Relaxed surfaces of RbLiZn3O4 (Cm)

Miller indices refer to the conventional cell with roughly a = 11.5 Å, b = 3.4 Å, c = 8.2 Å, beta = 134.9°. A slab's termination, or an adsorbate's site, needn't be the most stable one. Unless it was free, the lattice is the bulk crystal's, which may come from another functional.

A (40-1) slab (4 Li, 16 O, 4 Rb and 12 Zn atoms), relaxed in r2SCAN with the first 18 atoms held:
36
Lattice="3.3747 0 0 -1.6873 13.0504 0 0 0 25.0897" pbc="T T F"
Li 0 7.382 10.527
Zn 0 3.294 10.945
O 1.687 2.343 11.14
O 0 5.209 11.152
Rb 0 -0.001 11.339
O 0 10.608 11.336
O 1.687 7.714 11.404
Zn 1.687 9.599 11.694
Zn 1.687 5.812 11.985
Li 1.687 2.166 13.104
Zn 0 11.129 13.522
O 1.687 10.177 13.717
O 0 13.044 13.73
O 1.687 5.392 13.914
Rb 0 7.834 13.916
O 0 2.498 13.981
Zn 0 4.383 14.271
Zn 0 0.596 14.562
Li 1.687 12.533 8.152
Rb 1.687 5.142 8.532
Zn 1.687 8.507 8.539
O 0 7.628 8.629
O 1.687 10.431 8.632
O 0 2.834 8.857
O 0 12.952 8.866
Zn 1.687 1.855 9.052
Zn 0 11.007 9.344
Li 1.687 10.204 15.599
Zn 1.687 5.815 16.131
O 0 4.901 16.309
O 0 10.357 16.437
O 0 0.118 16.519
Rb 1.687 2.618 16.591
Zn 0 12.23 16.592
O 1.687 7.723 16.654
Zn 0 8.538 16.959

A (100) slab (6 Li, 24 O, 6 Rb and 18 Zn atoms), relaxed in r2SCAN with the first 20 atoms held:
54
Lattice="6.7494 0 0 0 8.2476 0 0 0 28.1339" pbc="T T F"
Rb 1.687 4.099 12.028
Rb 5.062 4.099 12.028
O 0 1.779 12.788
O 3.375 1.779 12.788
Li 0 6.709 13.028
Li 3.375 6.709 13.028
Zn 1.687 0.931 13.444
Zn 5.062 0.931 13.444
O 1.687 7.298 13.757
O 5.062 7.298 13.757
O 0 4.84 14.301
O 3.375 4.84 14.301
Zn 0 2.956 14.702
Zn 3.375 2.956 14.702
Zn 1.687 5.673 14.904
Zn 5.062 5.673 14.904
O 1.687 2.113 15.185
O 5.062 2.113 15.185
Rb 0 8.197 16.106
Rb 3.375 8.197 16.106
Rb 6.747 7.779 7.802
O 1.656 5.832 8.807
O 5.093 5.83 8.809
Li 1.706 2.567 9.246
Li 5.043 2.569 9.243
Zn 3.374 5.084 9.259
Zn 0.001 5.006 9.374
O 0 3.112 9.724
O 3.374 3.173 9.757
O 1.675 0.704 10.166
O 5.075 0.703 10.167
Zn 1.714 7.009 10.488
Zn 5.036 7.008 10.489
Zn 0 1.435 10.82
Zn 3.375 1.428 10.778
O 0 6.28 11.179
O 3.374 6.268 11.2
Li 1.687 2.936 16.915
Li 5.062 3.033 16.912
O 1.687 5.918 16.916
O 5.062 5.871 16.895
Zn 3.385 5.164 17.623
Zn 6.739 5.164 17.625
O 0.023 3.226 17.803
O 3.352 3.226 17.803
Zn 3.428 1.603 18.737
Zn 6.696 1.605 18.738
O 5.062 0.667 18.887
O 1.687 0.807 18.88
Zn 1.686 7.126 18.989
Zn 5.063 6.956 19.151
O 0.045 6.217 19.368
O 3.33 6.22 19.365
Rb 1.69 4.186 20.292
